Relaxed surfaces of Co3Ir2Ga4Zn2 (P-3m1)

Miller indices refer to the conventional cell with roughly a = 4.1 Å, c = 10.0 Å. A slab's termination, or an adsorbate's site, needn't be the most stable one. Unless it was free, the lattice is the bulk crystal's, which may come from another functional.

A (0001) slab (6 Co, 8 Ga, 4 Ir and 4 Zn atoms), relaxed in PBEsol:
22
Lattice="4.1021 0 0 -2.051 3.5525 0 0 0 33.0169" pbc="T T F"
Zn 0 2.368 7.248
Ir 2.051 1.184 8.262
Ga 0 0 8.927
Co 0 2.368 9.844
Ga 2.051 1.184 10.73
Co 0 0 11.464
Ga 0 2.368 12.206
Co 2.051 1.184 13.14
Ga 0 0 14.005
Ir 0 2.368 14.683
Zn 2.051 1.184 15.793
Zn 0 2.368 17.224
Ir 2.051 1.184 18.334
Ga 0 0 19.012
Co 0 2.368 19.877
Ga 2.051 1.184 20.811
Co 0 0 21.553
Ga 0 2.368 22.287
Co 2.051 1.184 23.173
Ga 0 0 24.09
Ir 0 2.368 24.755
Zn 2.051 1.184 25.769

A (01-14) slab (15 Co, 20 Ga, 10 Ir and 10 Zn atoms), relaxed in PBEsol:
55
Lattice="4.1021 0 0 0 17.4113 0 0 0 22.7793" pbc="T T F"
Ga 2.051 7.613 6.958
Ga 2.051 10.429 7.104
Zn 2.051 1.121 7.17
Ir 0 6.278 7.189
Ga 2.051 15.652 7.165
Ga 2.051 13.026 7.343
Zn 2.051 4.763 7.468
Co 0 8.972 7.503
Ir 0 17.013 7.469
Co 0 11.681 7.597
Co 0 14.356 7.576
Zn 0 4.418 8.961
Ir 2.051 2.753 9.144
Ga 0 1.338 9.209
Ir 2.051 8.934 9.194
Zn 0 7.34 9.408
Co 2.051 17.255 9.413
Ga 0 13.105 9.503
Ga 0 10.241 9.573
Co 2.051 11.677 9.573
Co 2.051 14.448 9.58
Ga 0 15.803 9.58
Co 0 2.899 11.138
Ga 2.051 4.335 11.072
Zn 2.051 7.358 11.19
Ga 2.051 1.417 11.302
Ir 0 5.687 11.258
Co 0 0 11.39
Ir 0 11.724 11.521
Ga 2.051 15.994 11.477
Zn 2.051 10.054 11.59
Co 0 14.512 11.641
Ga 2.051 13.076 11.707
Ga 0 1.609 13.2
Co 2.051 2.964 13.199
Co 2.051 5.734 13.206
Ga 0 7.171 13.206
Ga 0 4.306 13.276
Co 2.051 0.156 13.366
Zn 0 10.071 13.372
Ir 2.051 8.478 13.586
Ir 2.051 14.658 13.635
Ga 0 16.074 13.57
Zn 0 12.993 13.818
Co 0 3.056 15.203
Co 0 5.73 15.182
Ir 0 0.398 15.311
Co 0 8.439 15.277
Zn 2.051 12.649 15.311
Ga 2.051 4.385 15.437
Ga 2.051 1.759 15.615
Ir 0 11.133 15.59
Zn 2.051 16.29 15.609
Ga 2.051 6.982 15.675
Ga 2.051 9.798 15.822

A (01-13) slab (15 Co, 20 Ga, 10 Ir and 10 Zn atoms), relaxed in PBEsol:
55
Lattice="4.1021 0 0 -2.051 14.6564 0 0 0 25.9242" pbc="T T F"
Ga 2.051 8.083 7.204
Ir 0 6.722 7.361
Zn 2.051 5.211 7.539
Ga 2.051 10.912 7.726
Co 0 9.36 7.921
Ga 2.051 13.544 8.246
Co 0 12.139 8.318
Ga 0 1.586 8.446
Co 2.051 0.223 8.675
Ir 2.051 2.933 8.893
Zn 0 4.596 8.889
Ir 2.051 9.112 9.582
Zn 0 7.479 9.685
Ga 0 10.421 10.058
Co 2.051 11.859 10.241
Ga 0 13.317 10.377
Co 2.051 14.651 10.606
Ga 2.051 1.369 10.824
Co 0 2.835 10.888
Ga 2.051 4.247 10.99
Zn 2.051 7.241 11.33
Ir 0 5.571 11.35
Zn 2.051 10.012 12.026
Ir 0 11.636 12.177
Ga 2.051 12.969 12.474
Ga 0 1.242 12.71
Co 0 14.418 12.658
Co 2.051 2.583 12.962
Ga 0 3.924 13.215
Co 2.051 5.405 13.266
Ga 0 6.853 13.45
Ir 2.051 8.186 13.747
Zn 0 9.811 13.899
Zn 0 12.582 14.594
Ir 2.051 14.252 14.574
Ga 2.051 0.919 14.934
Co 0 2.332 15.036
Ga 2.051 3.798 15.1
Co 0 5.172 15.318
Ga 2.051 6.506 15.548
Co 0 7.964 15.683
Ga 2.051 9.401 15.866
Zn 2.051 12.344 16.239
Ir 0 10.71 16.342
Zn 0 0.57 17.036
Ir 2.051 2.233 17.032
Co 2.051 4.944 17.25
Ga 0 3.58 17.479
Co 2.051 7.684 17.607
Ga 0 6.279 17.678
Co 2.051 10.463 18.004
Ga 0 8.911 18.198
Zn 0 14.612 18.385
Ir 2.051 13.101 18.563
Ga 0 11.74 18.721

A (11-20) slab (18 Co, 24 Ga, 12 Ir and 12 Zn atoms), relaxed in PBEsol:
66
Lattice="7.105 0 0 0 10.0612 0 0 0 24.5752" pbc="T T F"
Ga 2.356 0.645 7.018
Ga 0.005 2.392 7.007
Ga 7.1 7.67 7.007
Ga 4.749 9.416 7.018
Ir 2.393 3.115 7.223
Zn 4.669 4.358 7.174
Zn 2.436 5.704 7.174
Ir 4.712 6.946 7.223
Co 0 0 7.345
Co 4.711 1.701 7.344
Co 2.394 8.36 7.344
Ir 5.963 3.234 9.111
Ir 1.142 6.827 9.111
Co 1.195 1.686 9.247
Zn 1.21 4.295 9.182
Zn 5.895 5.766 9.182
Co 5.91 8.375 9.247
Co 3.552 0 9.252
Ga 5.909 0.724 9.266
Ga 3.553 2.537 9.272
Ga 3.552 7.524 9.272
Ga 1.196 9.337 9.266
Ga 7.097 2.554 11.215
Zn 4.749 4.31 11.194
Zn 2.356 5.752 11.194
Ga 0.008 7.507 11.215
Co 0 0 11.284
Ga 2.371 0.734 11.261
Co 4.744 1.683 11.28
Ir 2.366 3.229 11.307
Ir 4.739 6.832 11.307
Co 2.361 8.378 11.28
Ga 4.734 9.327 11.261
Co 3.552 0 13.291
Ga 5.923 0.734 13.314
Co 1.191 1.683 13.295
Ir 5.918 3.229 13.268
Ir 1.187 6.832 13.268
Co 5.914 8.378 13.295
Ga 1.182 9.327 13.314
Ga 3.544 2.554 13.36
Zn 1.197 4.31 13.381
Zn 5.908 5.752 13.381
Ga 3.561 7.507 13.36
Co 0 0 15.323
Ga 2.356 0.724 15.309
Co 4.747 1.686 15.328
Ga 0 2.537 15.304
Ga 0 7.524 15.304
Co 2.358 8.375 15.328
Ga 4.749 9.337 15.309
Zn 4.763 4.295 15.393
Zn 2.342 5.766 15.393
Ir 2.41 3.234 15.464
Ir 4.695 6.827 15.464
Co 3.552 0 17.23
Co 1.159 1.701 17.231
Co 5.946 8.36 17.231
Ir 5.945 3.115 17.352
Zn 1.117 4.358 17.402
Zn 5.988 5.704 17.402
Ir 1.159 6.946 17.352
Ga 5.908 0.645 17.557
Ga 3.557 2.392 17.568
Ga 3.548 7.67 17.568
Ga 1.197 9.416 17.557
